Relaxed surfaces of K3Ir9In3Sn8 (R32)

Miller indices refer to the conventional cell with roughly a = 5.7 Å, c = 59.3 Å. A slab's termination, or an adsorbate's site, needn't be the most stable one. Unless it was free, the lattice is the bulk crystal's, which may come from another functional.

A (0001) slab (3 In, 9 Ir, 3 K and 8 Sn atoms), relaxed in r2SCAN with the first 12 atoms held:
23
Lattice="5.6976 0 0 -2.8488 4.9342 0 0 0 32.9771" pbc="T T F"
Ir -0.168 1.651 13.39
Ir 1.503 3.963 13.39
Ir -1.335 4.255 13.39
In 2.849 1.645 13.559
Sn 0 0 15.519
Sn 0 3.289 15.527
Ir -0.136 1.645 17.659
In 2.849 1.645 17.659
Ir 1.492 3.994 17.659
Ir -1.357 4.229 17.659
Sn 0 0 19.79
Sn 0 3.289 19.798
K 0 0 7.57
K 2.849 1.645 10.065
Sn 0 3.289 11.246
Sn 0 0 11.266
In 2.849 1.645 21.846
Ir -0.159 1.644 21.927
Ir 1.505 3.974 21.927
Ir -1.346 4.25 21.927
Sn 0 0 24.067
Sn 0 3.289 24.066
K 2.849 1.645 25.578

A (10-14) slab (9 In, 27 Ir, 9 K and 24 Sn atoms), relaxed in r2SCAN with the first 28 atoms held:
69
Lattice="5.6976 0 0 0 20.8236 0 0 0 29.4369" pbc="T T F"
Ir 5.529 16.023 12.246
In 2.849 15.86 12.294
Sn 2.849 4.879 12.483
Ir 4.362 7.096 12.462
Ir 1.503 7.188 12.738
Sn 0 9.429 12.702
Sn 0 18.587 13.119
K 2.849 1.559 13.589
In 2.849 11.971 13.589
Ir 5.562 11.971 13.589
Sn 0 5.355 14.058
Ir 1.503 16.753 14.44
Sn 0 14.512 14.476
Ir 4.362 16.845 14.716
Sn 2.849 19.063 14.695
Ir 5.529 7.919 14.932
In 2.849 8.082 14.884
Sn 0 10.461 15.825
Ir 1.492 12.713 15.818
K 0 20.682 15.889
K 2.849 4.818 15.971
Ir 4.341 12.787 16.041
Sn 2.849 15.04 16.034
Ir 2.681 17.582 16.928
In 0 17.419 16.975
Ir 1.514 8.655 17.143
Sn 0 6.438 17.165
Ir 4.352 8.747 17.419
Sn 0.564 7.478 6.161
Sn 3.106 9.401 6.441
K 5.672 13.493 7.45
Sn 3.006 5.829 7.587
K 0.175 4.046 8.07
Ir 4.509 7.884 8.074
Sn 2.792 16.676 8.291
Ir 1.635 8.045 8.486
Ir 2.85 10.323 8.905
In 5.666 10.153 9.189
Sn 2.824 12.842 9.652
Sn 5.652 17.357 9.754
Ir 4.124 15.169 10.004
Ir 1.478 15.182 10.062
Ir 2.84 6.427 10.213
In 0.057 6.685 10.291
K 2.826 19.138 10.924
Sn 2.851 8.913 11.185
Ir 1.433 11.21 11.318
Ir 4.239 11.194 11.271
Sn 5.664 13.436 11.349
Sn 2.856 10.988 17.312
Sn 2.828 20.097 17.948
In 0.053 13.442 18.141
Ir 2.791 13.498 18.266
Sn 2.811 7.154 18.946
Sn 2.809 16.054 19.191
Ir 4.321 18.244 19.18
Ir 1.356 18.301 19.308
In 5.687 9.811 19.482
Sn 5.652 20.65 19.548
Ir 2.701 9.772 19.588
Ir 1.25 14.265 20.416
Ir 4.406 14.262 20.353
K 2.811 1.712 20.499
Sn 2.834 12.144 20.651
K 5.664 6.753 20.841
Sn 5.678 16.531 20.933
In 2.778 18.989 21.531
Ir 5.519 19.008 21.582
K 2.885 15.382 23.072

A (10-14) slab (15 In, 45 Ir, 15 K and 40 Sn atoms), relaxed in r2SCAN with the first 29 atoms held:
115
Lattice="5.6976 0 0 0 20.8236 0 0 0 38.7999" pbc="T T F"
Ir 2.681 17.582 16.928
In 0 17.419 16.975
Ir 1.514 8.655 17.143
Sn 0 6.438 17.165
Ir 4.352 8.747 17.419
Sn 2.849 10.988 17.383
Sn 2.849 20.145 17.801
K 0 3.118 18.27
In 0 13.53 18.27
Ir 2.713 13.53 18.27
Sn 2.849 6.914 18.74
Ir 4.352 18.312 19.122
Sn 2.849 16.071 19.158
Ir 1.514 18.404 19.398
Sn 0 20.622 19.376
Ir 2.681 9.478 19.613
In 0 9.64 19.566
Sn 2.849 12.02 20.507
Ir 4.341 14.272 20.5
K 2.849 1.417 20.57
K 0 6.377 20.652
Ir 1.492 14.346 20.723
Sn 0 16.599 20.716
Ir 5.529 19.14 21.609
In 2.849 18.978 21.657
Sn 2.849 7.997 21.846
Ir 4.362 10.214 21.825
Ir 1.503 10.306 22.101
Sn 0 12.547 22.065
Sn 0.444 7.758 6.078
Sn 2.973 9.641 6.414
Sn 2.86 6.068 7.381
K 5.624 13.613 7.49
K 0.015 4.373 7.906
Ir 4.373 8.079 7.995
Sn 2.742 16.679 8.294
Ir 1.497 8.225 8.436
Ir 2.783 10.443 8.932
In 5.551 10.294 9.203
Sn 2.771 12.916 9.722
Sn 5.617 17.403 9.729
Ir 2.803 6.607 10.038
Ir 1.467 15.237 10.126
Ir 4.071 15.245 10.081
In 5.572 6.901 10.299
K 2.778 19.268 10.945
Sn 2.735 8.988 11.202
Ir 1.32 11.252 11.316
Ir 4.142 11.241 11.371
Sn 5.596 13.488 11.407
Sn 2.772 4.846 11.953
Ir 5.604 16.106 12.192
K 5.578 2.222 12.344
In 2.855 15.991 12.429
Ir 1.365 7.124 12.611
Ir 4.13 7.174 12.613
Sn 5.621 9.442 12.772
Sn 5.656 18.637 13.065
In 2.808 12.008 13.635
Ir 5.604 11.987 13.648
Sn 5.593 5.35 13.898
Sn 5.69 14.556 14.483
Ir 1.437 16.835 14.486
Ir 4.329 16.875 14.69
Sn 2.839 19.13 14.668
Ir 5.545 7.876 14.943
In 2.792 8.028 14.891
K 2.779 4.665 15.655
Ir 1.482 12.741 15.843
K 0 20.761 15.827
Sn 5.693 10.463 15.862
Ir 4.329 12.803 16.035
Sn 2.837 15.062 16.038
Sn 5.691 0.905 22.519
K 2.846 4.632 22.82
In 2.853 15.088 22.907
Ir 5.576 15.08 22.918
Sn 5.693 8.454 23.452
Sn 5.686 17.64 23.805
Ir 1.499 19.89 23.816
Sn 2.841 1.374 24.145
Ir 4.358 19.975 24.092
Ir 5.546 10.997 24.307
In 2.842 11.087 24.28
Sn 5.681 13.558 25.131
Ir 1.461 15.843 25.14
Ir 4.273 15.88 25.269
Sn 2.837 18.157 25.385
K 5.683 3.063 25.543
K 2.828 7.698 25.725
Ir 2.681 20.674 26.342
In 5.67 20.474 26.356
Ir 1.453 11.766 26.533
Sn 5.667 9.523 26.621
Sn 2.827 14.083 26.622
Ir 4.288 11.83 26.692
In 0.009 16.516 27.414
Sn 2.817 2.325 27.47
Ir 2.785 16.573 27.585
Sn 2.807 10.254 28.302
Ir 4.324 0.444 28.615
Sn 2.793 19.101 28.561
Ir 1.323 0.499 28.73
In 5.656 12.905 28.776
Ir 2.707 12.861 28.915
Sn 5.639 2.867 29.068
Ir 1.223 17.298 29.727
Ir 4.399 17.303 29.681
Sn 2.82 15.206 29.982
K 2.799 4.536 30.304
K 5.66 9.93 30.267
Sn 5.664 19.527 30.384
In 2.764 1.082 30.987
Ir 5.513 1.17 31.04
K 2.857 18.274 32.444

A (01-12) slab (9 In, 27 Ir, 9 K and 24 Sn atoms), relaxed in r2SCAN with the first 23 atoms held:
69
Lattice="5.6976 0 0 0 20.029 0 0 0 29.587" pbc="T T F"
In 0 9.204 12.647
Ir 2.713 9.204 12.647
K 2.849 19.219 12.647
Sn 2.849 2.641 13.222
In 0 13.248 13.32
Ir 2.681 13.414 13.354
Sn 2.849 6.824 13.918
K 0 16.64 13.885
Ir 4.362 4.612 14.239
Ir 1.503 4.564 14.526
Sn 2.849 11.036 14.62
Sn 0 2.326 14.837
Ir 4.341 8.818 14.965
Ir 1.492 8.78 15.197
Sn 2.849 15.272 15.325
Sn 0 6.562 15.542
Ir 4.352 13.034 15.635
Ir 1.514 12.986 15.923
Sn 0 10.774 16.243
K 2.849 0.958 16.276
Ir 5.529 4.184 16.808
In 2.849 4.35 16.841
Sn 0 14.957 16.94
K 2.86 6.45 6.841
Ir 5.569 9.876 7.834
In 2.803 9.998 7.906
Sn 5.64 3.678 8.195
K 2.841 17.336 8.262
In 2.8 14.019 8.588
Ir 5.552 14.283 8.558
Sn 5.666 7.621 9.009
Sn 5.661 11.872 9.52
Sn 2.811 3.175 9.686
Ir 1.308 5.414 9.652
Ir 4.335 5.422 9.725
Ir 1.37 9.645 10.217
Ir 4.3 9.625 10.314
Sn 5.657 16.14 10.35
Sn 2.81 7.424 10.654
Ir 1.362 13.793 10.898
Ir 4.322 13.762 11.029
K 5.672 1.747 11.191
Sn 2.816 11.586 11.375
Ir 2.783 4.97 11.898
Sn 2.825 15.768 11.955
In 0.062 5.136 12.087
In 2.894 8.412 17.381
Ir 5.635 8.402 17.532
In 2.885 12.639 18.131
Sn 5.686 1.814 18.206
Ir 5.616 12.564 18.216
K 2.819 16.773 18.659
Sn 5.658 6.017 18.822
Ir 1.474 3.853 19.118
Ir 4.223 3.801 19.264
Sn 5.662 10.199 19.583
Ir 1.509 8.027 19.748
Ir 4.133 8.028 19.8
Sn 2.805 1.517 19.87
Sn 5.65 14.619 20.148
Ir 1.422 12.296 20.425
Ir 4.21 12.291 20.488
Sn 2.821 5.814 20.557
Sn 2.81 10.078 20.899
Sn 2.799 14.284 21.501
K 5.673 0.102 21.573
Ir 2.67 3.472 21.602
In 5.636 3.569 21.579
K 0.025 7.329 22.634

A (01-12) slab (15 In, 45 Ir, 15 K and 40 Sn atoms), relaxed in r2SCAN with the first 23 atoms held:
115
Lattice="5.6976 0 0 0 20.029 0 0 0 39.3215" pbc="T T F"
In 2.849 8.394 17.514
Ir 5.562 8.394 17.514
K 0 18.408 17.514
Sn 0 1.831 18.089
In 2.849 12.437 18.188
Ir 5.529 12.603 18.221
Sn 0 6.013 18.786
K 2.849 15.83 18.753
Ir 1.514 3.801 19.106
Ir 4.352 3.753 19.394
Sn 0 10.226 19.487
Sn 2.849 1.515 19.704
Ir 1.492 8.008 19.832
Ir 4.341 7.969 20.064
Sn 0 14.462 20.192
Sn 2.849 5.751 20.409
Ir 1.503 12.224 20.503
Ir 4.362 12.176 20.79
K 0 0.147 21.144
Sn 2.849 9.964 21.111
Ir 2.681 3.374 21.675
In 0 3.54 21.708
Sn 2.849 14.146 21.807
K 5.509 12.394 5.927
K 2.828 6.458 6.938
Ir 5.593 9.852 7.88
In 2.8 10.009 7.922
Sn 5.629 3.458 8.501
In 2.779 13.98 8.544
Ir 5.534 14.213 8.529
K 2.814 17.374 8.526
Sn 5.644 7.578 9.072
Sn 5.654 11.851 9.585
Ir 1.302 5.37 9.708
Ir 4.298 5.374 9.761
Sn 2.791 3.088 9.887
Ir 1.354 9.621 10.259
Ir 4.279 9.614 10.336
Sn 5.644 16.075 10.308
Sn 2.797 7.422 10.679
Ir 1.372 13.798 10.902
Ir 4.307 13.756 11.048
K 5.655 0.999 11.333
Sn 2.799 11.578 11.417
Ir 2.764 5.038 11.952
Sn 2.821 15.795 11.953
In 0.013 5.004 12.112
Ir 2.725 9.199 12.682
In 5.68 9.207 12.698
Sn 2.826 2.617 13.112
In 5.678 13.312 13.364
Ir 2.686 13.459 13.366
K 5.682 16.943 13.724
Sn 2.843 6.821 13.964
Ir 4.295 4.562 14.304
Ir 1.484 4.54 14.503
Sn 2.845 11.053 14.642
Sn 5.692 2.306 14.809
Ir 4.337 8.823 14.985
Ir 1.475 8.786 15.198
Sn 2.84 15.313 15.303
Sn 5.69 6.549 15.544
Ir 4.338 13.057 15.655
Ir 1.509 13.004 15.928
K 2.849 0.821 16.092
Sn 5.694 10.787 16.248
Ir 5.538 4.176 16.813
In 2.844 4.292 16.84
Sn 0.001 14.978 16.917
K 2.852 17.618 22.235
Ir 2.712 7.586 22.373
In 5.682 7.583 22.372
Sn 2.841 0.996 22.978
In 5.686 11.692 23.065
Ir 2.685 11.803 23.084
Sn 2.83 5.191 23.642
K 5.69 15.185 23.807
Ir 4.346 2.973 23.969
Ir 1.476 2.92 24.232
Sn 2.827 9.427 24.345
Sn 5.677 0.666 24.597
Ir 4.304 7.185 24.718
Ir 1.422 7.161 24.855
Sn 2.831 13.666 25.087
Sn 5.679 4.912 25.267
Ir 4.321 11.431 25.399
Ir 1.442 11.401 25.599
Sn 5.676 9.153 25.947
K 2.821 19.071 26.156
Ir 5.532 2.529 26.539
In 2.822 2.665 26.514
Sn 5.669 13.35 26.777
In 2.848 6.783 27.065
Ir 5.626 6.765 27.24
In 2.842 11.002 27.816
Ir 5.6 10.922 27.939
Sn 5.66 0.174 27.95
Sn 5.638 4.374 28.53
K 2.802 15.074 28.511
Ir 1.461 2.212 28.845
Ir 4.189 2.171 28.971
Sn 5.638 8.55 29.29
Ir 1.487 6.382 29.455
Ir 4.105 6.382 29.489
Sn 2.784 19.91 29.623
Sn 5.63 12.941 29.955
Ir 1.41 10.63 30.134
Ir 4.169 10.627 30.182
Sn 2.796 4.181 30.28
Sn 2.786 8.41 30.631
Ir 2.673 1.844 31.335
In 5.622 1.952 31.289
Sn 2.776 12.576 31.305
K 5.647 18.527 31.357
K 5.68 5.709 32.342

A (10-17) slab (9 In, 27 Ir, 9 K and 24 Sn atoms), relaxed in r2SCAN with the first 26 atoms held:
69
Lattice="5.6976 0 0 -2.8488 22.8669 0 0 0 28.2518" pbc="T T F"
K 0 14.123 11.945
Sn 0 7.422 12.043
Sn 0 20.452 12.065
Ir 4.352 5.109 12.267
Ir -1.335 18.119 12.307
In 0 0.254 12.413
Ir 2.713 0.254 12.413
Ir 1.514 5.256 12.519
Ir 1.503 18.265 12.559
Sn 2.849 2.923 12.761
Sn 2.849 15.953 12.783
K 2.849 9.252 12.881
Sn 0 3.758 14.178
Sn 0 16.741 14.227
Ir 4.341 1.437 14.443
Ir -0.168 6.429 14.532
K 2.849 12.93 14.545
In 2.849 19.579 14.477
Ir 1.492 1.555 14.646
In 2.849 6.28 14.612
Ir -0.168 19.43 14.557
Sn 0 9.118 14.862
Sn 0 22.101 14.911
K 2.849 16.608 16.209
Sn 0 0.069 16.328
Sn 2.849 9.906 16.306
K 2.822 14.236 5.833
Sn -0.054 16.321 5.99
Sn 2.861 2.809 6.392
K -0.002 5.392 7.197
Sn 2.8 17.961 7.657
Sn -0.021 0.249 8.192
Ir 1.202 15.915 8.239
Ir 2.768 20.491 8.237
Ir -1.264 15.948 8.287
In -0.03 20.641 8.254
Ir 1.275 2.572 8.381
Ir 4.406 2.604 8.425
Sn 2.819 14.218 9.459
Sn 2.845 1.101 9.897
Ir 2.811 3.814 10.221
Ir 2.802 16.838 10.298
In 0.081 17.218 10.314
Ir -1.49 21.85 10.286
In 0.085 3.933 10.446
Sn 2.835 6.422 10.43
Ir 1.506 21.881 10.361
Sn 2.851 19.507 10.634
Ir 1.485 7.563 16.504
In 2.899 2.649 16.562
Ir 1.49 20.616 16.597
Ir -0.063 2.731 16.677
Ir 4.241 7.614 16.656
Ir -1.409 20.69 16.779
Sn 0.005 5.427 17.074
Sn 0.01 18.452 17.12
Ir 1.591 3.938 18.551
Ir 4.102 3.975 18.595
In 0.109 8.734 18.583
In -0.051 22.119 18.627
Sn 2.827 6.339 18.697
Sn 2.803 19.56 18.706
Ir 2.841 8.951 18.778
Ir 2.674 22.224 18.79
Sn 0.003 1.94 19.256
K 1.229 11.913 19.474
K -0.041 19.301 20.616
Sn 4.002 10.069 20.683
K 2.857 2.527 21.248
